Relaxed structures from a DFT study of these cases:
- isopropoxodimethylaluminium adsorbed on bare Cu(111)
- the reaction AlMe2(OiPr) → AlMe(OiPr)* + Me* (AlMe2(OiPr) = isopropoxodimethylaluminium) on bare Cu(111)
- the reaction AlMe2(OiPr) → AlMe2* + OiPr* (AlMe2(OiPr) = isopropoxodimethylaluminium) on bare Cu(111)
- the reaction AlMe2(OiPr) → C5H12AlO* + H* (by C-H scission; AlMe2(OiPr) = isopropoxodimethylaluminium) on bare Cu(111)

They can include metastable forms and reference structures, such as a clean host or a free molecule. Learned potentials proposed many of the starting structures, and made any amorphous part.

A slab (AlC5Cu64H13O), relaxed in r2SCAN+rVV10 with the first 32 atoms held:
84
Lattice="10.07 0 0 -5.035 8.7209 0 0 0 27.5" pbc="T T F"
Cu 0 1.454 6
Cu 2.518 1.454 6
Cu 5.035 1.454 6
Cu 7.552 1.454 6
Cu -1.259 3.634 6
Cu 1.259 3.634 6
Cu 3.776 3.634 6
Cu 6.294 3.634 6
Cu -2.518 5.814 6
Cu 0 5.814 6
Cu 2.518 5.814 6
Cu 5.035 5.814 6
Cu -3.776 7.994 6
Cu -1.259 7.994 6
Cu 1.259 7.994 6
Cu 3.776 7.994 6
Cu 1.259 0.727 8.056
Cu 3.776 0.727 8.056
Cu 6.294 0.727 8.056
Cu 8.811 0.727 8.056
Cu 0 2.907 8.056
Cu 2.518 2.907 8.056
Cu 5.035 2.907 8.056
Cu 7.552 2.907 8.056
Cu -1.259 5.087 8.056
Cu 1.259 5.087 8.056
Cu 3.776 5.087 8.056
Cu 6.294 5.087 8.056
Cu -2.518 7.267 8.056
Cu 0 7.267 8.056
Cu 2.518 7.267 8.056
Cu 5.035 7.267 8.056
Cu 2.512 0.003 10.091
Cu 5.027 0.003 10.091
Cu 7.545 0.002 10.095
Cu 10.062 0.005 10.094
Cu 1.251 2.187 10.1
Cu 3.77 2.186 10.096
Cu 6.285 2.185 10.096
Cu 8.802 2.185 10.098
Cu -0.007 4.365 10.1
Cu 2.506 4.365 10.088
Cu 5.027 4.377 10.124
Cu 7.544 4.366 10.098
Cu -1.265 6.548 10.09
Cu 1.256 6.545 10.099
Cu 3.782 6.535 10.131
Cu 6.271 6.536 10.13
Cu -0.012 1.468 12.134
Cu 2.504 1.451 12.127
Cu 5.027 1.456 12.121
Cu 7.543 1.459 12.142
Cu -1.263 3.638 12.14
Cu 1.244 3.64 12.146
Cu 3.733 3.63 12.126
Cu 6.3 3.618 12.122
Cu -2.495 5.82 12.116
Cu -0.014 5.822 12.131
Cu 2.489 5.8 12.147
Cu -3.779 8.025 12.114
Cu -1.263 8.004 12.132
Cu 1.247 8.003 12.125
Cu 3.759 8.022 12.121
Cu 5.035 5.827 12.257
O 5.092 5.625 14.259
Al 3.476 4.894 14.488
H -3.002 6.059 14.524
H -4.308 8.16 14.647
H 4.335 2.429 14.836
H 2.208 7.164 14.878
H 2.586 2.524 15.061
C 6.139 6.09 15.119
C 3.528 3.059 15.22
H 1.138 5.792 15.183
C 2.169 6.145 15.275
C -4.2 7.523 15.532
H 6.45 4.126 15.956
H 4.947 7.588 16.113
H -3.375 7.916 16.13
H 3.674 3.151 16.306
C 6.285 5.149 16.298
H 2.398 6.205 16.349
H 5.385 5.168 16.92
H -2.94 5.449 16.92

A slab (AlC5Cu64H13O), relaxed in r2SCAN+rVV10 with the first 32 atoms held:
84
Lattice="10.07 0 0 -5.035 8.7209 0 0 0 27.5" pbc="T T F"
Cu 0 1.454 6
Cu 2.518 1.454 6
Cu 5.035 1.454 6
Cu 7.552 1.454 6
Cu -1.259 3.634 6
Cu 1.259 3.634 6
Cu 3.776 3.634 6
Cu 6.294 3.634 6
Cu -2.518 5.814 6
Cu 0 5.814 6
Cu 2.518 5.814 6
Cu 5.035 5.814 6
Cu -3.776 7.994 6
Cu -1.259 7.994 6
Cu 1.259 7.994 6
Cu 3.776 7.994 6
Cu 1.259 0.727 8.056
Cu 3.776 0.727 8.056
Cu 6.294 0.727 8.056
Cu 8.811 0.727 8.056
Cu 0 2.907 8.056
Cu 2.518 2.907 8.056
Cu 5.035 2.907 8.056
Cu 7.552 2.907 8.056
Cu -1.259 5.087 8.056
Cu 1.259 5.087 8.056
Cu 3.776 5.087 8.056
Cu 6.294 5.087 8.056
Cu -2.518 7.267 8.056
Cu 0 7.267 8.056
Cu 2.518 7.267 8.056
Cu 5.035 7.267 8.056
Cu 5.026 0.005 10.095
Cu 7.546 0.006 10.095
Cu 1.253 2.188 10.088
Cu 3.767 2.181 10.099
Cu 6.286 2.185 10.09
Cu 8.805 2.182 10.097
Cu -0.006 4.364 10.101
Cu 2.51 4.364 10.101
Cu 5.028 4.361 10.09
Cu 7.542 4.364 10.091
Cu -1.266 6.545 10.095
Cu 1.253 6.546 10.098
Cu 3.769 6.545 10.098
Cu -3.786 6.562 10.13
Cu -5.032 8.72 10.125
Cu -2.54 8.718 10.129
Cu -0.001 1.494 12.131
Cu 2.501 1.483 12.142
Cu 5.031 1.459 12.124
Cu 7.54 1.46 12.122
Cu -1.274 3.647 12.127
Cu 1.253 3.644 12.145
Cu 3.77 3.641 12.134
Cu 6.284 3.632 12.13
Cu -2.509 5.8 12.116
Cu -0.001 5.817 12.135
Cu 2.504 5.816 12.14
Cu 5.009 5.79 12.117
Cu -1.244 7.996 12.119
Cu 1.25 8 12.142
Cu 3.74 7.996 12.121
Cu -3.786 7.985 12.254
O -3.974 8.032 14.256
Al 1.262 1.073 14.485
H 5.404 6.128 14.502
H -2.193 6.108 14.662
H 8.776 1.62 14.829
H 3.855 0.967 14.891
H -0.3 3.06 15.064
C 5.918 6.895 15.109
C -0.336 1.977 15.216
H 3.255 2.607 15.155
C 3.01 1.548 15.27
C -2.803 6.357 15.538
H 4.077 7.673 15.92
H -2.919 5.451 16.137
H -2.261 7.104 16.125
H 2.933 1.347 16.349
H -0.336 1.798 16.3
C 5.024 7.264 16.276
H 4.817 6.385 16.888
H -4.56 8.011 16.911

A slab (AlC5Cu64H13O), relaxed in r2SCAN+rVV10 with the first 32 atoms held:
84
Lattice="10.07 0 0 -5.035 8.7209 0 0 0 27.5" pbc="T T F"
Cu 0 1.454 6
Cu 2.518 1.454 6
Cu 5.035 1.454 6
Cu 7.552 1.454 6
Cu -1.259 3.634 6
Cu 1.259 3.634 6
Cu 3.776 3.634 6
Cu 6.294 3.634 6
Cu -2.518 5.814 6
Cu 0 5.814 6
Cu 2.518 5.814 6
Cu 5.035 5.814 6
Cu -3.776 7.994 6
Cu -1.259 7.994 6
Cu 1.259 7.994 6
Cu 3.776 7.994 6
Cu 1.259 0.727 8.056
Cu 3.776 0.727 8.056
Cu 6.294 0.727 8.056
Cu 8.811 0.727 8.056
Cu 0 2.907 8.056
Cu 2.518 2.907 8.056
Cu 5.035 2.907 8.056
Cu 7.552 2.907 8.056
Cu -1.259 5.087 8.056
Cu 1.259 5.087 8.056
Cu 3.776 5.087 8.056
Cu 6.294 5.087 8.056
Cu -2.518 7.267 8.056
Cu 0 7.267 8.056
Cu 2.518 7.267 8.056
Cu 5.035 7.267 8.056
Cu 2.509 0.005 10.09
Cu 5.029 0.003 10.097
Cu 7.546 0.008 10.089
Cu 10.06 0.002 10.099
Cu 1.252 2.182 10.089
Cu 3.766 2.184 10.091
Cu 6.288 2.184 10.101
Cu 8.804 2.184 10.101
Cu -0.007 4.366 10.098
Cu 2.508 4.383 10.13
Cu 5.028 4.365 10.095
Cu 7.546 4.366 10.098
Cu -1.265 6.547 10.095
Cu 1.261 6.541 10.125
Cu 3.754 6.538 10.13
Cu 6.285 6.546 10.095
Cu -0.006 1.461 12.133
Cu 2.508 1.452 12.13
Cu 5.019 1.468 12.127
Cu 7.546 1.465 12.145
Cu -1.273 3.637 12.141
Cu 1.232 3.61 12.116
Cu 3.783 3.62 12.116
Cu 6.292 3.638 12.136
Cu -2.527 5.821 12.142
Cu -0.037 5.816 12.12
Cu 5.049 5.816 12.119
Cu -3.78 8 12.123
Cu -1.271 8.001 12.122
Cu 1.258 8.035 12.132
Cu 3.76 8.024 12.143
Cu 2.506 5.806 12.255
O 2.321 5.852 14.257
H 1.641 3.944 14.508
Al 2.521 7.614 14.485
H 4.115 3.939 14.659
H -0.035 8.146 14.841
H 5.118 7.529 14.866
H 5.984 0.874 15.065
C 2.152 4.715 15.112
H 9.537 0.437 15.165
C 0.923 8.512 15.222
C 4.27 8.093 15.263
C 3.506 4.185 15.537
H 0.308 5.479 15.93
H 3.397 3.278 16.136
H 4.044 4.934 16.123
C 1.261 5.081 16.282
H 4.206 7.87 16.339
H 0.93 8.337 16.307
H 1.066 4.202 16.899
H 1.744 5.834 16.911

A slab (AlC5Cu64H13O), relaxed in r2SCAN+rVV10 with the first 32 atoms held:
84
Lattice="10.07 0 0 -5.035 8.7209 0 0 0 27.5" pbc="T T F"
Cu 0 1.454 6
Cu 2.518 1.454 6
Cu 5.035 1.454 6
Cu 7.552 1.454 6
Cu -1.259 3.634 6
Cu 1.259 3.634 6
Cu 3.776 3.634 6
Cu 6.294 3.634 6
Cu -2.518 5.814 6
Cu 0 5.814 6
Cu 2.518 5.814 6
Cu 5.035 5.814 6
Cu -3.776 7.994 6
Cu -1.259 7.994 6
Cu 1.259 7.994 6
Cu 3.776 7.994 6
Cu 1.259 0.727 8.056
Cu 3.776 0.727 8.056
Cu 6.294 0.727 8.056
Cu 8.811 0.727 8.056
Cu 0 2.907 8.056
Cu 2.518 2.907 8.056
Cu 5.035 2.907 8.056
Cu 7.552 2.907 8.056
Cu -1.259 5.087 8.056
Cu 1.259 5.087 8.056
Cu 3.776 5.087 8.056
Cu 6.294 5.087 8.056
Cu -2.518 7.267 8.056
Cu 0 7.267 8.056
Cu 2.518 7.267 8.056
Cu 5.035 7.267 8.056
Cu 2.51 0.002 10.094
Cu 5.028 0.004 10.098
Cu 7.545 0.003 10.093
Cu 10.062 0.004 10.088
Cu -1.263 2.186 10.094
Cu 1.249 2.186 10.094
Cu 3.767 2.184 10.095
Cu 6.287 2.187 10.101
Cu -0.007 4.384 10.131
Cu 2.51 4.366 10.097
Cu 5.03 4.365 10.101
Cu 7.541 4.363 10.082
Cu -1.252 6.537 10.133
Cu 1.234 6.536 10.137
Cu 3.766 6.546 10.093
Cu 6.289 6.546 10.094
Cu -0.007 1.455 12.121
Cu 2.507 1.459 12.141
Cu 5.024 1.469 12.132
Cu 7.541 1.454 12.127
Cu -1.297 3.632 12.123
Cu 1.263 3.619 12.117
Cu 3.775 3.633 12.131
Cu 6.285 3.64 12.149
Cu -2.551 5.797 12.126
Cu 2.533 5.815 12.123
Cu 5.018 5.821 12.125
Cu -3.788 8.003 12.122
Cu -1.28 8.023 12.12
Cu 1.26 8.024 12.124
Cu 3.774 8.004 12.127
Cu 0.01 5.833 12.299
O -0.167 5.757 14.308
Al -1.7 4.829 14.456
H 2.557 5.765 14.459
H 1.37 7.998 14.46
H -0.546 2.494 14.831
H -3.226 6.939 14.834
H 7.796 2.403 15.176
H 5.957 5.452 15.176
C -1.391 3.046 15.251
H 1.854 4.387 15.33
C -3.133 5.932 15.251
H -0.158 8.19 15.345
C 1.994 5.469 15.358
C 0.662 6.191 15.394
C 0.816 7.697 15.362
H 2.606 5.729 16.225
H 1.382 8.053 16.226
H -1.185 3.195 16.321
H 0.139 5.912 16.322
H -2.902 6.042 16.321

A slab (AlC5Cu64H13O), relaxed in r2SCAN+rVV10 with the first 32 atoms held:
84
Lattice="10.07 0 0 -5.035 8.7209 0 0 0 27.5" pbc="T T F"
Cu 0 1.454 6
Cu 2.518 1.454 6
Cu 5.035 1.454 6
Cu 7.552 1.454 6
Cu -1.259 3.634 6
Cu 1.259 3.634 6
Cu 3.776 3.634 6
Cu 6.294 3.634 6
Cu -2.518 5.814 6
Cu 0 5.814 6
Cu 2.518 5.814 6
Cu 5.035 5.814 6
Cu -3.776 7.994 6
Cu -1.259 7.994 6
Cu 1.259 7.994 6
Cu 3.776 7.994 6
Cu 1.259 0.727 8.056
Cu 3.776 0.727 8.056
Cu 6.294 0.727 8.056
Cu 8.811 0.727 8.056
Cu 0 2.907 8.056
Cu 2.518 2.907 8.056
Cu 5.035 2.907 8.056
Cu 7.552 2.907 8.056
Cu -1.259 5.087 8.056
Cu 1.259 5.087 8.056
Cu 3.776 5.087 8.056
Cu 6.294 5.087 8.056
Cu -2.518 7.267 8.056
Cu 0 7.267 8.056
Cu 2.518 7.267 8.056
Cu 5.035 7.267 8.056
Cu -0.008 0.022 10.126
Cu 2.511 0.011 10.104
Cu 5.025 0.006 10.099
Cu 7.544 0.004 10.096
Cu -1.256 2.177 10.128
Cu 1.235 2.174 10.124
Cu 3.769 2.185 10.092
Cu 6.285 2.189 10.091
Cu -0.003 4.361 10.102
Cu 2.513 4.365 10.089
Cu 5.025 4.363 10.099
Cu 7.544 4.364 10.096
Cu -1.27 6.544 10.093
Cu 1.251 6.543 10.098
Cu 3.774 6.543 10.089
Cu 6.286 6.546 10.095
Cu 2.524 1.475 12.149
Cu 5.027 1.459 12.129
Cu 7.509 1.452 12.117
Cu 1.277 3.649 12.131
Cu 3.773 3.64 12.144
Cu 6.282 3.64 12.137
Cu -1.282 3.663 12.123
Cu -2.527 5.82 12.142
Cu -0.011 5.823 12.125
Cu 2.512 5.825 12.124
Cu 5.027 5.815 12.131
Cu -3.774 7.98 12.121
Cu -1.264 7.995 12.128
Cu 1.242 7.994 12.137
Cu 3.753 7.978 12.114
Cu -0.021 1.454 12.253
O -0.093 1.642 14.258
H 8.005 1.194 14.523
Al 1.529 2.361 14.483
H 4.292 7.82 14.641
H 2.78 0.077 14.862
H 0.701 4.834 14.854
C 8.935 1.167 15.118
H 2.446 4.709 15.09
H 3.869 1.438 15.151
C 1.496 4.188 15.235
C 2.835 1.096 15.254
C 4.178 8.456 15.527
H -1.463 3.126 15.958
H 3.357 8.057 16.125
H 5.102 8.396 16.107
H 2.615 1.042 16.331
C 8.78 2.104 16.299
H 1.34 4.086 16.319
H 7.937 1.795 16.92
H -0.39 2.091 16.921

A slab (AlC5Cu64H13O), relaxed in r2SCAN+rVV10 with the first 32 atoms held:
84
Lattice="10.07 0 0 -5.035 8.7209 0 0 0 27.5" pbc="T T F"
Cu 0 1.454 6
Cu 2.518 1.454 6
Cu 5.035 1.454 6
Cu 7.552 1.454 6
Cu -1.259 3.634 6
Cu 1.259 3.634 6
Cu 3.776 3.634 6
Cu 6.294 3.634 6
Cu -2.518 5.814 6
Cu 0 5.814 6
Cu 2.518 5.814 6
Cu 5.035 5.814 6
Cu -3.776 7.994 6
Cu -1.259 7.994 6
Cu 1.259 7.994 6
Cu 3.776 7.994 6
Cu 1.259 0.727 8.056
Cu 3.776 0.727 8.056
Cu 6.294 0.727 8.056
Cu 8.811 0.727 8.056
Cu 0 2.907 8.056
Cu 2.518 2.907 8.056
Cu 5.035 2.907 8.056
Cu 7.552 2.907 8.056
Cu -1.259 5.087 8.056
Cu 1.259 5.087 8.056
Cu 3.776 5.087 8.056
Cu 6.294 5.087 8.056
Cu -2.518 7.267 8.056
Cu 0 7.267 8.056
Cu 2.518 7.267 8.056
Cu 5.035 7.267 8.056
Cu 2.508 0.005 10.096
Cu 5.027 0.003 10.098
Cu 7.545 0.004 10.101
Cu 10.064 0.007 10.099
Cu 1.249 2.201 10.13
Cu 3.768 2.184 10.095
Cu 6.288 2.183 10.101
Cu 8.801 2.181 10.088
Cu 0.001 4.358 10.124
Cu 2.493 4.357 10.13
Cu 5.026 4.367 10.091
Cu 7.547 4.365 10.096
Cu -1.267 6.543 10.095
Cu 1.251 6.544 10.097
Cu 3.772 6.546 10.09
Cu 6.285 6.545 10.091
Cu 2.522 1.439 12.12
Cu -0.034 1.452 12.143
Cu 5.031 1.453 12.135
Cu 7.541 1.452 12.145
Cu -1.296 3.613 12.129
Cu 3.791 3.633 12.116
Cu 6.274 3.64 12.126
Cu -2.529 5.821 12.122
Cu -0.02 5.844 12.12
Cu 2.524 5.847 12.118
Cu 5.032 5.823 12.13
Cu -3.783 7.995 12.124
Cu -1.268 7.998 12.143
Cu 1.249 8.004 12.14
Cu 3.766 7.995 12.134
Cu 1.259 3.647 12.255
O 1.107 3.798 14.256
Al -0.305 2.724 14.487
H 2.43 5.329 14.52
H 3.667 3.187 14.632
H 1.125 0.565 14.923
H -2.066 4.649 14.852
H 7.257 3.061 15.047
H 9.476 0.218 15.132
C 2.018 4.494 15.114
C -1.897 3.634 15.221
C 0.177 0.98 15.276
C 3.153 3.577 15.519
H 0.441 5.696 15.966
H 2.775 2.726 16.091
H 3.888 4.112 16.124
H -1.756 3.701 16.309
C 1.267 5.066 16.3
H 0.272 1.145 16.359
H 0.861 4.261 16.921
H 1.935 5.667 16.919

A slab (AlC5Cu64H13O), relaxed in r2SCAN+rVV10 with the first 32 atoms held:
84
Lattice="10.07 0 0 -5.035 8.7209 0 0 0 27.5" pbc="T T F"
Cu 0 1.454 6
Cu 2.518 1.454 6
Cu 5.035 1.454 6
Cu 7.552 1.454 6
Cu -1.259 3.634 6
Cu 1.259 3.634 6
Cu 3.776 3.634 6
Cu 6.294 3.634 6
Cu -2.518 5.814 6
Cu 0 5.814 6
Cu 2.518 5.814 6
Cu 5.035 5.814 6
Cu -3.776 7.994 6
Cu -1.259 7.994 6
Cu 1.259 7.994 6
Cu 3.776 7.994 6
Cu 1.259 0.727 8.056
Cu 3.776 0.727 8.056
Cu 6.294 0.727 8.056
Cu 8.811 0.727 8.056
Cu 0 2.907 8.056
Cu 2.518 2.907 8.056
Cu 5.035 2.907 8.056
Cu 7.552 2.907 8.056
Cu -1.259 5.087 8.056
Cu 1.259 5.087 8.056
Cu 3.776 5.087 8.056
Cu 6.294 5.087 8.056
Cu -2.518 7.267 8.056
Cu 0 7.267 8.056
Cu 2.518 7.267 8.056
Cu 5.035 7.267 8.056
Cu 0.009 0.011 10.134
Cu 5.028 0.005 10.087
Cu 7.546 0.003 10.087
Cu 1.249 2.179 10.078
Cu 3.768 2.186 10.093
Cu 6.291 2.186 10.091
Cu 8.808 2.174 10.068
Cu -2.527 4.379 10.102
Cu -0.006 4.382 10.098
Cu 2.507 4.363 10.09
Cu 5.029 4.382 10.116
Cu -3.781 6.549 10.095
Cu 1.234 6.534 10.127
Cu 3.784 6.544 10.113
Cu -2.534 8.716 10.116
Cu -1.262 6.525 10.158
Cu 2.509 1.463 12.136
Cu 5.024 1.467 12.129
Cu 7.541 1.458 12.142
Cu -1.295 3.607 12.079
Cu 1.266 3.612 12.096
Cu 3.763 3.639 12.129
Cu 6.279 3.604 12.116
Cu 2.528 5.816 12.117
Cu -1.24 8.035 12.11
Cu 1.257 8.017 12.117
Cu 3.743 8.03 12.117
Cu -0.01 1.491 12.183
Cu -2.561 5.817 12.188
Cu 5.035 5.832 12.201
Cu -3.786 7.993 12.203
Cu 0 5.83 12.289
C -3.77 6.531 13.873
Al -0.063 3.672 14.171
H -2.89 6.017 14.29
H 5.421 6.028 14.305
H -3.762 7.547 14.298
O -0.079 5.429 14.402
H 2.192 6.871 14.647
H -0.056 8.098 14.638
H 2.345 5.335 15.518
C 0.354 6.188 15.541
C 1.867 6.317 15.536
H -1.421 7.421 15.548
C -0.336 7.536 15.538
H -0.072 1.579 15.637
C -0.003 2.651 15.835
H 0.931 2.829 16.377
H 0.046 5.627 16.435
H 2.213 6.857 16.421
H -0.041 8.125 16.409
H -0.828 2.923 16.502

A slab (AlC5Cu64H13O), relaxed in r2SCAN+rVV10 with the first 32 atoms held:
84
Lattice="10.07 0 0 -5.035 8.7209 0 0 0 27.5" pbc="T T F"
Cu 0 1.454 6
Cu 2.518 1.454 6
Cu 5.035 1.454 6
Cu 7.552 1.454 6
Cu -1.259 3.634 6
Cu 1.259 3.634 6
Cu 3.776 3.634 6
Cu 6.294 3.634 6
Cu -2.518 5.814 6
Cu 0 5.814 6
Cu 2.518 5.814 6
Cu 5.035 5.814 6
Cu -3.776 7.994 6
Cu -1.259 7.994 6
Cu 1.259 7.994 6
Cu 3.776 7.994 6
Cu 1.259 0.727 8.056
Cu 3.776 0.727 8.056
Cu 6.294 0.727 8.056
Cu 8.811 0.727 8.056
Cu 0 2.907 8.056
Cu 2.518 2.907 8.056
Cu 5.035 2.907 8.056
Cu 7.552 2.907 8.056
Cu -1.259 5.087 8.056
Cu 1.259 5.087 8.056
Cu 3.776 5.087 8.056
Cu 6.294 5.087 8.056
Cu -2.518 7.267 8.056
Cu 0 7.267 8.056
Cu 2.518 7.267 8.056
Cu 5.035 7.267 8.056
Cu 2.51 0.018 10.11
Cu 7.546 0.008 10.096
Cu 1.249 2.185 10.101
Cu 3.771 2.183 10.095
Cu 6.288 2.182 10.089
Cu 8.803 2.184 10.096
Cu -2.525 4.387 10.11
Cu 0 4.358 10.112
Cu 2.507 4.368 10.097
Cu 5.016 4.358 10.103
Cu -1.268 6.544 10.088
Cu 1.252 6.548 10.101
Cu 3.768 6.548 10.099
Cu 6.286 6.546 10.088
Cu -5.025 8.715 10.121
Cu -0.025 8.717 10.121
Cu -0.012 1.458 12.135
Cu 5.031 1.462 12.129
Cu 7.543 1.459 12.137
Cu -1.278 3.639 12.124
Cu 6.283 3.639 12.112
Cu 0.005 5.816 12.114
Cu 2.51 5.826 12.137
Cu 5.008 5.809 12.113
Cu 1.252 8.004 12.137
Cu 3.766 8.001 12.138
Cu 2.511 1.494 12.174
Cu 1.26 3.634 12.174
Cu 3.748 3.631 12.169
Cu -2.531 5.817 12.187
Cu -3.788 7.998 12.186
Cu -1.266 7.997 12.18
H -2.527 7.268 13.115
H 6.064 2.641 14.516
Al 2.331 2.88 14.461
H 6.209 5.498 14.809
H 0.652 4.879 14.881
H 3.441 0.506 14.977
H -0.185 3.327 14.965
O 3.699 4.041 15.083
H 1.701 0.516 15.206
C 0.755 3.837 15.195
C 2.607 1.118 15.331
C 5.677 2.804 15.547
C 4.884 4.045 15.473
C 5.552 5.346 15.686
H 4.839 6.165 15.718
H 5.065 1.937 15.785
H 6.54 2.893 16.203
H 0.877 3.831 16.288
H 2.737 1.286 16.41
H 6.204 5.336 16.56

A slab (AlC5Cu64H13O), relaxed in r2SCAN+rVV10 with the first 32 atoms held:
84
Lattice="10.07 0 0 -5.035 8.7209 0 0 0 27.5" pbc="T T F"
Cu 0 1.454 6
Cu 2.518 1.454 6
Cu 5.035 1.454 6
Cu 7.552 1.454 6
Cu -1.259 3.634 6
Cu 1.259 3.634 6
Cu 3.776 3.634 6
Cu 6.294 3.634 6
Cu -2.518 5.814 6
Cu 0 5.814 6
Cu 2.518 5.814 6
Cu 5.035 5.814 6
Cu -3.776 7.994 6
Cu -1.259 7.994 6
Cu 1.259 7.994 6
Cu 3.776 7.994 6
Cu 1.259 0.727 8.056
Cu 3.776 0.727 8.056
Cu 6.294 0.727 8.056
Cu 8.811 0.727 8.056
Cu 0 2.907 8.056
Cu 2.518 2.907 8.056
Cu 5.035 2.907 8.056
Cu 7.552 2.907 8.056
Cu -1.259 5.087 8.056
Cu 1.259 5.087 8.056
Cu 3.776 5.087 8.056
Cu 6.294 5.087 8.056
Cu -2.518 7.267 8.056
Cu 0 7.267 8.056
Cu 2.518 7.267 8.056
Cu 5.035 7.267 8.056
Cu -0.001 0 10.105
Cu 2.51 0.004 10.07
Cu 5.026 0.002 10.095
Cu 7.546 0.022 10.119
Cu 1.253 2.185 10.092
Cu 3.765 2.183 10.096
Cu 6.294 2.188 10.122
Cu 8.8 2.186 10.122
Cu -0.021 4.354 10.123
Cu 2.511 4.367 10.088
Cu 5.043 4.354 10.12
Cu 7.544 4.358 10.122
Cu -1.264 6.543 10.092
Cu 1.255 6.542 10.089
Cu 3.766 6.541 10.085
Cu 6.287 6.55 10.105
Cu 0.032 1.441 12.126
Cu 4.988 1.438 12.115
Cu 1.275 3.636 12.132
Cu 3.742 3.641 12.134
Cu 0.005 5.837 12.129
Cu 2.509 5.817 12.136
Cu 5.01 5.835 12.126
Cu -2.522 5.861 12.128
Cu -1.277 7.993 12.142
Cu 1.242 7.977 12.126
Cu 3.775 7.976 12.122
Cu 2.501 1.449 12.151
Cu 7.546 1.369 12.193
Cu -1.193 3.679 12.182
Cu 6.204 3.684 12.194
Cu -3.769 8.005 12.179
O 7.544 2.917 13.457
Al 2.618 0.056 14.295
C 7.597 2.95 14.898
H 5.375 7.554 14.896
H 8.837 1.191 14.981
H 4.368 1.808 15.029
H -0.336 2.722 14.985
H -1.639 4.932 14.978
H 6.657 4.89 14.981
H 5.028 0.185 15.181
C 4.128 0.787 15.339
H 6.704 2.423 15.254
C -1.232 2.217 15.359
C -2.514 4.393 15.356
C -3.846 8.005 15.413
H 0.806 0.068 16.076
H -3.392 7.239 16.053
H 3.907 0.795 16.411
H -1.181 2.182 16.45
H -2.515 4.454 16.446
